Relaxed crystal structures

ZrRe6B3 (P63mc), relaxed in r2SCAN:
{"group": "P6_3mc", "cell": {"a": 7.767, "c": 4.779}, "sites": [["Zr", "2b", "1/3", "2/3", 0.08], ["Re", "6c", 0.1212, 0.8788, 0.2401], ["Re", "6c", 0.5458, 0.4542, 0.0514], ["B", "6c", 0.8179, 0.1821, 0.3065]]}

ZrW2B6 (R-3m), relaxed in r2SCAN:
{"group": "R-3m", "cell": {"a": 3.055, "c": 31.668}, "sites": [["Zr", "3a", 0, 0, 0], ["W", "6c", 0, 0, 0.1069], ["B", "6c", 0, 0, 0.1768], ["B", "6c", 0, 0, 0.2757], ["B", "6c", 0, 0, 0.3902]]}

ZrOs8B (P-31m), relaxed in r2SCAN:
{"group": "P-31m", "cell": {"a": 4.866, "c": 6.826}, "sites": [["Zr", "1a", 0, 0, 0], ["Os", "2c", "1/3", "2/3", 0], ["Os", "6k", 0.3615, 0, 0.3254], ["B", "1b", 0, 0, 0.5]]}

ZrW4B5 (Cmcm), relaxed in r2SCAN:
{"group": "Cmcm", "cell": {"a": 3.213, "b": 8.647, "c": 15.576}, "sites": [["Zr", "4c", 0, 0.1477, 0.25], ["W", "8f", 0, 0.1445, 0.0467], ["W", "8f", 0, 0.1445, 0.6458], ["B", "4c", 0, 0.4377, 0.25], ["B", "8f", 0, 0.4395, 0.0501], ["B", "8f", 0, 0.4438, 0.6471]]}

ZrReB4 (Cmmm), relaxed in r2SCAN:
{"group": "Cmmm", "cell": {"a": 7.229, "b": 9.17, "c": 3.52}, "sites": [["Zr", "4i", 0, 0.3027, 0], ["Re", "4g", 0.1842, 0, 0], ["B", "4h", 0.3803, 0, 0.5], ["B", "4j", 0, 0.0942, 0.5], ["B", "8q", 0.2228, 0.1598, 0.5]]}

ZrWB4 (Cmmm), relaxed in r2SCAN:
{"group": "Cmmm", "cell": {"a": 7.324, "b": 9.289, "c": 3.499}, "sites": [["Zr", "4i", 0, 0.2998, 0], ["W", "4g", 0.1753, 0, 0], ["B", "4h", 0.3836, 0, 0.5], ["B", "4j", 0, 0.0953, 0.5], ["B", "8q", 0.2254, 0.1609, 0.5]]}

ZrW2B4 (Immm), relaxed in r2SCAN:
{"group": "Immm", "cell": {"a": 3.299, "b": 13.885, "c": 3.13}, "sites": [["Zr", "2c", 0.5, 0.5, 0], ["W", "4g", 0, 0.1884, 0], ["B", "4g", 0, 0.3622, 0], ["B", "4h", 0, 0.4309, 0.5]]}

ZrTa3B6 (Amm2), relaxed in r2SCAN:
{"group": "Amm2", "cell": {"a": 3.14, "b": 3.354, "c": 19.5}, "sites": [["Zr", "2a", 0, 0, 0.4295], ["Ta", "2b", 0.5, 0, 0.5694], ["Ta", "2b", 0.5, 0, 0.2938], ["Ta", "2a", 0, 0, 0.701], ["B", "2a", 0, 0, 0.0237], ["B", "2b", 0.5, 0, 0.9778], ["B", "2a", 0, 0, 0.115], ["B", "2b", 0.5, 0, 0.8814], ["B", "2a", 0, 0, 0.8316], ["B", "2b", 0.5, 0, 0.1649]]}

ZrRe4B5 (Cmcm), relaxed in r2SCAN:
{"group": "Cmcm", "cell": {"a": 3.152, "b": 8.763, "c": 15.252}, "sites": [["Zr", "4c", 0, 0.1534, 0.25], ["Re", "8f", 0, 0.1379, 0.0431], ["Re", "8f", 0, 0.1393, 0.6449], ["B", "4c", 0, 0.4447, 0.25], ["B", "8f", 0, 0.4372, 0.0491], ["B", "8f", 0, 0.4411, 0.6458]]}

ZrOs3B2 (P6/mmm), relaxed in r2SCAN:
{"group": "P6/mmm", "cell": {"a": 5.481, "c": 2.965}, "sites": [["Zr", "1a", 0, 0, 0], ["Os", "3g", 0.5, 0, 0.5], ["B", "2c", "1/3", "2/3", 0]]}

ZrW2B6 (R-3m), relaxed in PBEsol:
{"group": "R-3m", "cell": {"a": 3.046, "c": 31.461}, "sites": [["Zr", "3a", 0, 0, 0], ["W", "6c", 0, 0, 0.1066], ["B", "6c", 0, 0, 0.177], ["B", "6c", 0, 0, 0.2761], ["B", "6c", 0, 0, 0.3898]]}
